Relaxed structures: amorphous Si42Al35Mg23 oxide

A learned potential made each cell by melting and quenching, and set its density. DFT then relaxed only the atoms.

A cell of the glass (Al10Mg7O48Si13), relaxed in r2SCAN:
78
Lattice="10.0629 0 0 0 10.0629 0 0 0 10.0629" pbc="T T T"
O 1.229 9.095 0.162
Al 3.972 0.973 0.342
Si 7.663 3.668 0.272
O 8.961 4.61 0.299
Al 5.201 7.896 0.486
O 5.056 9.657 0.457
O 3.688 7.007 0.688
O 7.982 2.121 0.753
O 1.21 5.549 0.963
O 9.131 7.82 1.338
O 6.664 4.214 1.43
Al 1.517 0.056 1.645
O 6.512 7.627 1.572
Al 2.832 5.928 1.732
O 0.127 1.098 1.768
O 3.093 0.896 1.947
O 7.744 9.956 1.901
Si 8.656 1.248 2.061
O 3.911 4.584 2.068
Si 7.796 8.284 2.23
Si 5.28 3.839 2.314
O 5.262 2.252 2.458
Mg 0.065 6.53 2.528
O 1.447 9.043 2.989
O 2.007 6.582 3.217
Al 4.25 1.119 3.363
Mg 7.883 3.97 3.424
O 8.319 2.029 3.472
O 5.995 4.436 3.712
O 9.415 5.148 3.735
O 8.082 7.855 3.732
O 5.028 9.649 3.731
O 5.002 6.868 4.056
Si 1.89 7.983 4.077
Si 4.754 8.391 4.678
Si 5.329 5.48 4.814
O 3.963 1.98 4.904
O 3.163 8.373 4.98
O 0.148 0.797 5.179
O 0.703 7.88 5.196
Al 8.864 1.815 5.285
Si 9.58 4.906 5.336
O 4.073 4.629 5.373
O 8.519 3.598 5.499
Mg 7.613 7.373 5.593
O 0.935 4.366 5.865
O 6.484 5.663 5.905
Si 4.004 3.116 6.016
O 5.631 8.36 6.045
Al 0.116 9.373 5.997
O 9.091 6.068 6.322
O 8.476 8.921 6.519
O 8.147 1.396 6.87
Mg 7.19 4.129 6.889
O 5.349 3.035 7.053
O 2.772 3.167 7.075
Mg 0.7 7.053 7.134
Si 1.764 4.415 7.29
O 2.301 5.92 7.484
O 0.841 9.05 7.577
Si 7.903 10.015 7.594
Al 5.202 8.659 7.763
O 6.339 10.003 8.035
O 3.489 8.543 8.085
O 0.754 4.237 8.589
Si 5.244 3.347 8.718
Mg 3.802 6.448 8.734
Al 2.158 9.508 8.675
O 6.952 3.728 8.858
O 5.63 7.386 8.889
O 4.366 4.591 9.019
O 9.992 6.768 9.046
O 8.548 9.639 9.097
O 2.716 0.955 9.256
O 5.218 2.089 9.722
Si 0.257 5.305 9.727
Al 9.713 8.415 9.791
Mg 6.743 0.453 10.054

A cell of the glass (Al12Mg7O51Si13), relaxed in r2SCAN:
83
Lattice="10.2462 0 0 0 10.2462 0 0 0 10.2462" pbc="T T T"
O 8.468 3.423 0.026
Si 2.961 10.202 0.037
O 2.644 8.655 0.408
Al 9.811 2.444 0.499
O 2.088 6.163 0.607
Si 7.748 0.161 0.683
Si 1.39 7.636 0.732
O 9.187 0.819 0.787
O 0.888 3.903 1.003
Si 6.516 7.653 1.205
O 3.478 0.878 1.263
O 6.529 1.043 1.441
O 7.672 8.917 1.365
O 7.511 6.467 1.775
O 0.863 7.848 2.258
O 5.349 7.958 2.295
O 6.894 3.401 2.43
Mg 9.259 7.219 2.478
O 10.192 2.393 2.571
Si 0.414 4.032 2.638
Al 7.481 4.985 2.737
O 9.352 5.002 2.783
Si 6.61 1.913 2.876
Al 3.523 0.916 2.998
O 3.489 9.48 3.483
O 5.034 1.809 3.608
Si 4.785 8.454 3.712
O 1.523 4.191 3.752
O 7.667 1.308 3.937
Si 0.461 1.395 3.86
O 2.128 1.599 3.904
O 0.044 10.101 3.908
Mg 1.572 8.516 3.987
O 6.505 5.468 4.103
O 6.02 9.28 4.441
Mg 8.24 9.693 4.413
O 8.762 7.782 4.497
O 4.122 7.358 4.671
O 0.76 6.681 4.938
O 0.071 2.264 5.187
Al 1.816 3.218 5.238
Al 4.983 2.443 5.383
Si 9.421 6.719 5.525
O 6.538 3.318 5.625
Si 6.747 5.018 5.617
O 3.548 3.336 5.806
O 8.379 5.464 5.768
Mg 8.272 2.178 5.879
Al 5.966 9.74 6.139
O 7.614 0.085 6.435
O 4.862 0.916 6.367
Al 3.934 7.671 6.394
Al 1.413 6.039 6.492
O 2.877 9.062 6.507
O 1.102 4.272 6.562
O 5.81 5.555 6.825
O 3.025 6.294 7.025
O 10.092 6.779 7.088
O 5.442 8.365 7.065
Al 3.398 0.268 7.274
O 2.005 1.333 7.315
O 8.617 3.347 7.597
Mg 3.988 4.604 7.555
O 9.848 0.252 7.894
Al 0.051 3.817 7.913
Al 8.289 9.775 8.029
Mg 6.509 7.021 8.236
O 8.22 8.07 8.231
Si 0.874 1.03 8.425
O 7.931 5.552 8.837
Al 9.348 6.763 8.782
O 6.206 3.268 8.863
Si 7.693 3.913 8.931
O 4.011 0.297 9.031
O 0.393 5.179 9.012
O 0.393 2.479 9.055
O 2.856 4.191 9.181
O 7.242 0.237 9.361
Mg 5.649 1.527 9.573
O 1.499 0.407 9.771
Si 1.691 4.848 10.022
O 5.941 7.455 10.021
O 0.052 7.605 10.053

A cell of the glass (Al10Mg7O48Si13), relaxed in r2SCAN:
78
Lattice="10.0629 0 0 0 10.0629 0 0 0 10.0629" pbc="T T T"
Al 8.744 0.93 0.129
Si 7.997 6.875 0.134
Al 6.199 9.109 0.087
O 6.434 7.368 0.246
O 2.765 4.309 0.319
O 7.652 5.275 0.283
O 0.216 4.456 0.462
O 8.186 2.49 0.869
O 1.764 1.129 0.97
O 5.199 4.234 1.343
O 1.426 6.954 1.37
O 8.724 7.553 1.398
Al 0.259 8.381 1.518
O 9.395 10.059 1.519
Si 3.632 4.04 1.655
O 6.268 9.516 1.876
Mg 6.607 3.018 2.192
Si 2.637 1.212 2.276
O 3.397 2.615 2.334
Mg 0.87 5.132 2.299
O 3.79 0.087 2.365
O 2.995 5.034 2.798
Mg 8.14 9.059 2.772
Si 5.287 0.142 3.024
Mg 9.704 1.498 2.975
O 0.01 3.488 3.301
O 5.823 1.607 3.387
O 0.073 8.22 3.358
O 1.594 1.092 3.575
O 7.479 3.636 3.786
O 9.177 5.825 3.893
O 3.863 7.198 3.974
O 8.427 0.399 4.097
Si 8.918 4.206 4.188
Si 3.118 5.799 4.273
O 1.519 6.142 4.422
O 5.196 9.326 4.395
Si 0.137 7.025 4.465
Si 3.958 8.441 5.022
O 2.526 9.231 5.005
Si 1.863 0.63 5.177
Mg 6.561 2.178 5.272
O 3.809 4.976 5.439
Al 8.768 0.159 5.783
O 9.006 3.897 5.823
O 0.427 0.716 5.946
O 2.93 1.621 5.851
O 9.835 7.568 5.917
O 6.337 3.864 6.421
O 4.158 7.906 6.49
O 7.878 1.394 6.688
O 7.813 9.008 6.749
O 7.715 5.992 6.822
O 5.28 1.041 6.905
Si 7.803 4.415 6.882
Al 4.717 4.55 6.903
Al 8.564 7.451 7.138
Si 3.786 1.642 7.287
Mg 9.808 2.383 7.415
Al 6.692 0.157 7.627
O 4.011 3.177 7.699
O 5.006 5.824 8.129
Al 4.549 7.566 8.123
O 1.134 3.531 8.22
O 8.363 3.717 8.26
O 2.896 0.777 8.351
O 5.546 8.982 8.515
O 1.542 6.113 8.939
O 8.756 7.343 8.877
O 9.994 1.092 8.982
O 7.31 0.254 9.435
Al 1.543 0.495 9.41
Si 1.441 4.527 9.382
O 3.57 7.57 9.63
Si 2.016 7.322 9.929
O 1.213 8.793 9.905
Al 8.688 3.91 9.981
Mg 5.612 5.54 9.979

A cell of the glass (Al10Mg7O48Si13), relaxed in r2SCAN:
78
Lattice="10.0629 0 0 0 10.0629 0 0 0 10.0629" pbc="T T T"
O 5.066 7.832 0.031
Al 0.506 0.37 0.172
O 8.225 5.786 0.287
O 6.24 0.871 0.408
O 5.144 3.291 0.449
O 8.379 8.421 0.54
Si 8.969 2.824 0.933
Mg 6.446 4.929 0.977
Si 1.63 7.897 1.006
Si 8.862 7.005 1.197
O 9.566 1.352 1.258
Si 5.99 2.176 1.291
O 0.407 6.872 1.407
O 1.145 9.391 1.439
O 7.424 3.062 1.535
O 9.996 3.888 1.501
Si 4.615 7.453 1.541
O 2.993 7.448 1.796
O 5.099 5.958 1.933
O 5.309 8.484 2.579
O 5.412 1.825 2.744
O 8.129 6.953 2.668
Mg 7.363 8.948 2.766
Mg 0.508 0.685 2.917
Al 0.548 4.123 3.071
O 2.332 4.347 3.438
Mg 4.004 5.348 3.412
O 8.965 9.775 3.448
O 0.888 2.472 3.855
O 9.567 5.092 3.959
Si 8.599 6.336 4.219
Si 5.109 2.32 4.293
O 5.055 3.943 4.287
Al 5.24 8.303 4.367
O 3.451 1.908 4.499
Si 2.29 3.048 4.479
O 1.171 9.684 4.451
O 6.814 8.849 4.661
Si 9.738 9.11 4.716
O 9.564 7.512 4.807
O 4.402 6.69 4.858
O 7.3 5.991 5.022
O 6.04 1.652 5.363
O 4.137 9.136 5.416
Mg 5.717 5.232 5.655
Mg 2.516 10.046 5.73
Mg 7.169 0.179 5.944
O 2.155 3.664 5.967
O 9.219 9.77 6.123
Al 3.631 7.655 6.228
O 2.033 8.121 6.703
O 8.81 2.127 7.004
O 4.483 4.49 7.088
O 1.697 1.119 7.211
Al 9.943 0.82 7.263
Si 2.854 4.34 7.252
O 4.645 7.215 7.535
O 7.956 4.637 7.63
O 2.005 5.579 7.75
Si 8.007 3.077 8
Al 1.302 7.206 8.001
O 7.069 9.881 7.994
O 9.571 7.246 8.243
O 4.19 0.879 8.337
O 6.4 2.621 8.252
O 7.101 7.325 8.44
Si 2.723 1.527 8.475
O 3.078 3.184 8.465
Al 8.33 6.041 8.545
Al 5.907 0.86 8.742
Al 5.022 3.787 8.736
Si 5.54 6.973 8.795
Al 8.302 8.761 8.773
O 9.68 9.996 8.787
O 5.621 5.4 9.246
O 8.805 2.944 9.406
O 1.884 7.871 9.503
O 1.896 1.289 9.797

A cell of the glass (Al12Mg7O51Si13), relaxed in r2SCAN:
83
Lattice="10.2462 0 0 0 10.2462 0 0 0 10.2462" pbc="T T T"
Si 5.603 2.938 0.096
Si 5.492 7.291 0.1
O 1.354 7.318 0.186
O 0.429 0.036 0.386
Al 0.186 8.601 0.358
O 7.089 3.584 0.492
Si 1.607 1.078 0.638
O 1.055 2.57 0.723
Al 0.571 4.198 0.677
Al 2.744 6.738 1.181
O 4.538 3.256 1.288
O 1.991 5.009 1.376
O 7.478 9.561 1.53
O 9.374 4.637 1.734
O 5.871 7.276 1.746
Si 7.782 4.032 1.863
O 2.375 0.842 2.077
Al 3.379 4.184 2.146
O 9.912 8.493 2.132
O 4.069 5.784 2.432
O 7.018 5.31 2.455
O 2.526 8.244 2.515
Si 8.673 9.517 2.656
Al 6.287 8.583 2.926
O 5.043 9.743 2.947
Al 3.356 9.864 2.912
O 7.823 2.878 2.995
Si 5.625 5.964 2.977
O 9.194 0.665 3.155
Al 0.963 8.015 3.334
Al 9.985 4.963 3.504
O 0.278 3.321 3.725
O 0.798 6.331 3.783
O 7.904 8.622 3.801
O 3.057 3.657 3.862
Mg 1.814 2.007 3.992
Al 9.26 2.124 4.142
O 5.73 7.167 4.135
O 5.439 4.597 4.173
Mg 6.448 2.782 4.438
O 3.104 0.502 4.531
O 8.838 5.378 4.827
O 0.664 8.931 4.796
Si 3.984 4.519 4.95
O 0.312 1.273 5.233
O 3.432 6.07 5.195
O 5.514 1.385 5.523
O 8.191 2.881 5.481
Mg 8.969 7.538 5.588
Si 4.277 0.321 5.671
Al 4.765 7.283 5.653
Mg 1.52 6.137 5.787
O 4.511 8.988 5.863
Si 0.38 10.073 5.95
Si 8.686 4.327 6.097
O 4.189 3.81 6.355
O 10.209 4.076 6.662
O 9.239 9.602 6.675
O 0.184 6.995 6.757
O 5.258 6.43 7.09
O 3.725 0.98 7.163
O 7.673 4.906 7.184
O 7.727 7.742 7.228
O 1.421 10.191 7.219
Mg 5.13 2.404 7.316
O 2.13 5.216 7.631
Al 6.857 6.326 7.82
O 1.676 2.565 7.891
Si 1.024 4.043 7.885
Si 2.304 1.064 7.993
Si 8.547 8.925 8.031
Mg 4.101 5.103 8.065
Mg 0.609 6.702 8.599
O 7.703 10.007 8.824
O 5.071 3.549 8.919
O 9.539 8.197 9.133
O 0.291 4.616 9.241
O 6.574 6.425 9.526
O 2.591 0.848 9.566
O 5.456 8.841 9.997
O 5.868 1.377 10.145
O 4.011 6.613 10.17
Al 6.637 10.085 10.206

A cell of the glass (Al10Mg7O48Si13), relaxed in r2SCAN:
78
Lattice="10.0629 0 0 0 10.0629 0 0 0 10.0629" pbc="T T T"
Si 5.859 2.684 0.14
Al 3.51 7.923 0.182
O 4.567 9.321 0.344
O 4.026 6.184 0.351
Si 8.335 4.663 0.6
Mg 3.348 0.939 0.728
O 7.407 3.168 0.731
Al 8.361 1.471 0.846
O 1.834 2.371 0.81
O 7.413 0.046 1.253
O 4.818 2.328 1.316
O 2.558 7.788 1.688
O 1.664 0.179 2.08
O 8.961 4.884 2.099
Al 0.953 1.81 2.211
O 9.258 1.768 2.324
Mg 3.914 6.266 2.37
O 0.054 8.064 2.617
Si 1.56 8.706 2.593
Mg 8.202 9.053 2.699
O 5.776 5.176 2.83
O 7.766 7.099 2.78
Mg 4.764 3.481 2.943
O 3.143 4.611 3.059
Al 9.408 6.418 3.16
O 5.161 7.655 3.154
Si 6.348 6.567 3.385
O 1.063 2.909 3.595
Mg 8.916 3.237 3.649
O 0.83 5.517 3.85
Si 1.887 4.249 3.955
O 2.141 8.799 4.095
O 7.367 9.671 4.338
O 4.47 2.358 4.401
Mg 5.587 8.796 4.807
O 8.15 4.604 5.008
O 6.576 6.748 5.029
O 9.282 6.768 5.045
O 7.886 2.202 5.109
Si 7.425 0.685 5.552
O 2.038 4.346 5.601
Si 2.501 8.53 5.618
Al 0.728 5.913 5.691
Si 4.923 2.142 5.904
Si 7.92 6.244 5.88
O 4.074 8.36 5.914
O 5.789 0.707 5.955
O 1.992 7.04 6.055
Si 7.562 3.636 6.258
O 5.995 3.266 6.433
O 1.825 9.568 6.656
O 8.271 0.177 6.796
O 3.675 2.279 6.931
Al 2.619 3.614 7.134
O 7.379 5.222 7.104
O 8.021 7.426 7.104
O 0.131 5.303 7.209
Mg 3.649 6.901 7.214
O 8.683 3.114 7.346
Al 8.525 8.954 7.892
O 3.312 5.002 8.033
O 1.168 3.07 8.091
Si 9.823 4.003 8.051
Si 1.607 9.207 8.243
O 5.308 6.488 8.279
Al 7.073 6.691 8.48
O 0.089 8.779 8.48
O 2.68 8.016 8.69
O 7.155 8.552 9.041
O 2.079 0.44 9.123
Si 4.51 5.319 9.108
O 6.195 1.352 9.381
Al 1.022 1.828 9.415
O 5.317 3.976 9.41
O 9.464 1.37 9.63
O 9.539 4.275 9.63
O 7.49 5.825 9.973
Al 6.259 9.732 10.015
